Relaxed structures from a DFT study of NbBr adsorbed on Si-terminated NbSi2(10-12)

They can include metastable forms and reference structures, such as a clean host or a free molecule. Learned potentials proposed many of the starting structures, and made any amorphous part.

A slab (BrNb28Si60), relaxed in rev-vdW-DF2 with the first 45 atoms held:
89
Lattice="14.3393 0 0 -4.658 10.7008 0 0 0 25" pbc="T T F"
Si 10.837 1.617 6
Si 6.56 2.243 6.037
Si -0.275 5.184 6
Si 9.787 5.81 6.037
Si 2.952 8.751 6
Si -1.325 9.377 6.037
Si 13.782 0.504 6.487
Si 2.67 4.071 6.487
Si 5.897 7.638 6.487
Nb 8.364 0.541 6.881
Si 4.105 1.081 6.863
Nb 11.592 4.108 6.881
Si 7.332 4.648 6.863
Nb 0.479 7.674 6.881
Si 10.559 8.215 6.863
Nb 0.284 2.986 7.313
Nb 3.511 6.553 7.313
Nb 6.738 10.12 7.313
Nb 1.702 0.082 7.744
Nb 4.929 3.648 7.744
Nb 8.156 7.215 7.744
Si 9.119 3.031 7.763
Si -1.993 6.598 7.763
Si 1.234 10.165 7.763
Si 12.238 1.901 8.138
Si 1.126 5.468 8.138
Si 4.353 9.035 8.138
Si 6.803 2.023 8.588
Si 2.526 2.649 8.626
Si 10.03 5.59 8.588
Si 5.753 6.216 8.626
Si -1.082 9.157 8.588
Si 8.981 9.783 8.626
Si 9.748 0.911 9.076
Si -1.364 4.478 9.076
Si 1.863 8.045 9.076
Nb 4.331 0.947 9.47
Si 0.071 1.487 9.451
Nb 7.558 4.514 9.47
Si 3.298 5.054 9.451
Nb 10.785 8.081 9.47
Si 6.525 8.621 9.451
Nb 10.589 3.393 9.901
Nb -0.523 6.96 9.901
Nb 2.704 10.526 9.901
Nb 12.009 0.467 10.3
Si 5.079 3.423 10.322
Nb 0.888 4.061 10.321
Si 8.318 6.986 10.32
Nb 4.122 7.64 10.325
Si -2.797 10.553 10.319
Si 8.206 2.29 10.709
Si 11.448 5.87 10.733
Si 0.339 9.433 10.719
Si 12.841 3.066 11.179
Si 1.724 6.64 11.181
Si 9.191 9.55 11.232
Si 4.942 10.172 11.171
Si 2.726 2.432 11.265
Si 5.949 5.997 11.263
Si 5.709 1.321 11.706
Si 8.948 4.884 11.706
Si -2.184 8.452 11.718
Nb 0.308 1.379 12.031
Si 10.404 1.867 11.976
Nb 3.535 4.952 12.046
Nb 6.78 8.519 12.036
Si -0.671 5.475 12.219
Si 2.579 9.045 12.254
Nb 3.361 0.2 12.408
Nb 6.588 3.767 12.422
Nb 9.804 7.333 12.412
Si 12.236 0.318 12.947
Nb 7.992 0.915 12.902
Si 1.137 3.844 12.949
Nb 11.175 4.402 12.884
Nb 0.069 8.02 12.875
Si 4.39 7.441 12.957
Si 4.212 2.643 13.217
Si 7.432 6.209 13.208
Si -3.711 9.783 13.197
Si 12.925 2.639 13.607
Si 1.759 6.239 13.59
Si -2.21 6.849 13.616
Si 5.167 9.941 13.596
Si 1.026 10.438 13.606
Si 8.793 3.3 13.706
Nb 10.618 1.723 14.544
Br 11.021 1.345 16.944

A slab (BrNb28Si60), relaxed in rev-vdW-DF2 with the first 45 atoms held:
89
Lattice="14.3393 0 0 -4.658 10.7008 0 0 0 25" pbc="T T F"
Si 10.837 1.617 6
Si 6.56 2.243 6.037
Si -0.275 5.184 6
Si 9.787 5.81 6.037
Si 2.952 8.751 6
Si -1.325 9.377 6.037
Si 13.782 0.504 6.487
Si 2.67 4.071 6.487
Si 5.897 7.638 6.487
Nb 8.364 0.541 6.881
Si 4.105 1.081 6.863
Nb 11.592 4.108 6.881
Si 7.332 4.648 6.863
Nb 0.479 7.674 6.881
Si 10.559 8.215 6.863
Nb 0.284 2.986 7.313
Nb 3.511 6.553 7.313
Nb 6.738 10.12 7.313
Nb 1.702 0.082 7.744
Nb 4.929 3.648 7.744
Nb 8.156 7.215 7.744
Si 9.119 3.031 7.763
Si -1.993 6.598 7.763
Si 1.234 10.165 7.763
Si 12.238 1.901 8.138
Si 1.126 5.468 8.138
Si 4.353 9.035 8.138
Si 6.803 2.023 8.588
Si 2.526 2.649 8.626
Si 10.03 5.59 8.588
Si 5.753 6.216 8.626
Si -1.082 9.157 8.588
Si 8.981 9.783 8.626
Si 9.748 0.911 9.076
Si -1.364 4.478 9.076
Si 1.863 8.045 9.076
Nb 4.331 0.947 9.47
Si 0.071 1.487 9.451
Nb 7.558 4.514 9.47
Si 3.298 5.054 9.451
Nb 10.785 8.081 9.47
Si 6.525 8.621 9.451
Nb 10.589 3.393 9.901
Nb -0.523 6.96 9.901
Nb 2.704 10.526 9.901
Nb 12.009 0.511 10.33
Si 5.081 3.422 10.32
Nb 0.894 4.042 10.308
Si 8.303 6.989 10.315
Nb 4.116 7.633 10.323
Si -2.789 10.561 10.31
Si 8.221 2.303 10.718
Si 11.43 5.862 10.735
Si 0.345 9.444 10.725
Si 2.744 2.422 11.227
Si 12.821 3.053 11.164
Si 5.954 6.002 11.247
Si 1.729 6.64 11.194
Si 4.955 10.21 11.188
Si 9.179 9.569 11.256
Si 5.704 1.323 11.717
Si 8.954 4.899 11.712
Si -2.146 8.467 11.659
Nb 0.341 1.381 12.013
Nb 3.525 4.949 12.048
Si -0.71 5.425 11.989
Nb 6.772 8.524 12.046
Si 2.567 9.036 12.212
Si 10.478 1.89 12.263
Nb 3.357 0.204 12.406
Nb 6.59 3.775 12.399
Nb 9.808 7.349 12.411
Nb 7.953 0.882 12.874
Nb 0.065 7.987 12.872
Si 12.272 0.287 12.97
Si 1.103 3.861 12.983
Nb 11.243 4.519 13.001
Si 4.403 7.364 12.956
Si 4.175 2.646 13.202
Si 7.417 6.209 13.209
Si -3.651 9.768 13.191
Si 13.121 2.725 13.559
Si 8.885 3.273 13.559
Si 1.733 6.17 13.637
Si 4.916 9.737 13.59
Si 1.026 10.416 13.609
Si -2.307 7.09 13.683
Nb -0.724 5.232 14.479
Br 11.482 4.634 15.876
